Relaxed structures from a DFT study of atomic Si adsorbed on Ir(211)

They can include metastable forms and reference structures, such as a clean host or a free molecule. Learned potentials proposed many of the starting structures, and made any amorphous part.

A slab (Ir72Si), relaxed in rev-vdW-DF2 with the first 36 atoms held:
73
Lattice="10.5678 0 0 -2.1136 10.3543 0 0 0 22.5" pbc="T T F"
Ir 9.511 0.863 6
Ir 7.397 2.589 6
Ir 5.284 4.314 6
Ir 3.17 6.04 6
Ir 1.057 7.766 6
Ir -1.057 9.492 6
Ir 3.523 0 6.788
Ir 1.409 1.726 6.788
Ir -0.705 3.451 6.788
Ir 7.75 5.177 6.788
Ir 5.636 6.903 6.788
Ir 3.523 8.629 6.788
Ir 5.988 0.863 7.575
Ir 3.875 2.589 7.575
Ir 1.761 4.314 7.575
Ir -0.352 6.04 7.575
Ir 8.102 7.766 7.575
Ir 5.988 9.492 7.575
Ir 0 0 8.363
Ir 8.454 1.726 8.363
Ir 6.341 3.451 8.363
Ir 4.227 5.177 8.363
Ir 2.114 6.903 8.363
Ir 0 8.629 8.363
Ir 2.466 0.863 9.151
Ir 0.352 2.589 9.151
Ir 8.806 4.314 9.151
Ir 6.693 6.04 9.151
Ir 4.579 7.766 9.151
Ir 2.466 9.492 9.151
Ir 7.045 0 9.938
Ir 4.932 1.726 9.938
Ir 2.818 3.451 9.938
Ir 0.705 5.177 9.938
Ir -1.409 6.903 9.938
Ir 7.045 8.629 9.938
Ir 9.499 0.848 10.71
Ir 7.37 2.58 10.691
Ir 5.264 4.3 10.716
Ir 3.156 6.022 10.718
Ir 1.046 7.743 10.717
Ir -1.06 9.463 10.691
Ir 1.38 1.698 11.472
Ir 9.843 3.417 11.472
Ir 7.729 5.156 11.453
Ir 5.614 6.879 11.463
Ir 3.503 8.602 11.463
Ir 1.393 10.33 11.453
Ir 5.988 9.49 12.248
Ir 6 0.868 12.26
Ir 3.879 2.6 12.258
Ir 1.755 4.307 12.265
Ir -0.342 6.046 12.258
Ir 8.104 7.778 12.26
Ir 8.428 1.768 13.114
Ir 6.339 3.464 13.138
Ir 0.012 8.629 13.138
Ir -2.067 10.337 13.114
Ir 4.226 5.179 13.151
Ir 2.116 6.902 13.151
Ir 2.49 0.854 13.783
Ir 8.793 4.336 13.783
Ir 6.679 6.02 13.778
Ir 4.578 7.764 13.794
Ir 2.449 9.474 13.778
Ir 0.33 2.561 13.882
Ir 4.885 1.659 14.501
Ir 2.773 3.372 14.508
Ir 0.636 5.117 14.508
Ir 9.103 6.844 14.501
Ir 7.022 8.574 14.531
Ir 4.883 10.321 14.531
Si 9.334 0.646 15.06

A slab (Ir72Si), relaxed in rev-vdW-DF2 with the first 36 atoms held:
73
Lattice="10.5678 0 0 -2.1136 10.3543 0 0 0 22.5" pbc="T T F"
Ir 9.511 0.863 6
Ir 7.397 2.589 6
Ir 5.284 4.314 6
Ir 3.17 6.04 6
Ir 1.057 7.766 6
Ir -1.057 9.492 6
Ir 3.523 0 6.788
Ir 1.409 1.726 6.788
Ir -0.705 3.451 6.788
Ir 7.75 5.177 6.788
Ir 5.636 6.903 6.788
Ir 3.523 8.629 6.788
Ir 5.988 0.863 7.575
Ir 3.875 2.589 7.575
Ir 1.761 4.314 7.575
Ir -0.352 6.04 7.575
Ir 8.102 7.766 7.575
Ir 5.988 9.492 7.575
Ir 0 0 8.363
Ir 8.454 1.726 8.363
Ir 6.341 3.451 8.363
Ir 4.227 5.177 8.363
Ir 2.114 6.903 8.363
Ir 0 8.629 8.363
Ir 2.466 0.863 9.151
Ir 0.352 2.589 9.151
Ir 8.806 4.314 9.151
Ir 6.693 6.04 9.151
Ir 4.579 7.766 9.151
Ir 2.466 9.492 9.151
Ir 7.045 0 9.938
Ir 4.932 1.726 9.938
Ir 2.818 3.451 9.938
Ir 0.705 5.177 9.938
Ir -1.409 6.903 9.938
Ir 7.045 8.629 9.938
Ir 9.503 0.853 10.714
Ir 7.389 2.578 10.714
Ir 5.274 4.292 10.713
Ir 3.175 6.015 10.697
Ir 1.032 7.765 10.697
Ir -1.077 9.478 10.713
Ir 1.391 1.702 11.461
Ir 9.841 3.424 11.457
Ir 7.73 5.155 11.462
Ir 5.607 6.88 11.473
Ir 3.504 8.605 11.471
Ir 1.392 10.321 11.473
Ir 6.003 0.859 12.251
Ir 3.885 2.591 12.255
Ir 1.76 4.315 12.256
Ir -0.351 6.038 12.256
Ir 8.102 7.776 12.255
Ir 5.982 9.506 12.251
Ir 2.082 6.864 13.008
Ir 4.249 5.151 13.132
Ir -0.03 8.645 13.132
Ir 10.562 0.007 13.152
Ir 8.451 1.722 13.166
Ir 6.349 3.447 13.152
Ir 2.453 0.856 13.785
Ir 0.342 2.598 13.791
Ir 8.818 4.307 13.791
Ir 6.689 6.026 13.785
Ir 4.579 7.727 13.888
Ir 2.428 9.483 13.887
Ir 4.869 1.662 14.499
Ir 2.772 3.384 14.502
Ir 0.702 5.174 14.534
Ir 9.102 6.844 14.501
Ir 6.995 8.554 14.499
Ir 4.888 10.302 14.513
Si 2.525 7.403 15.234
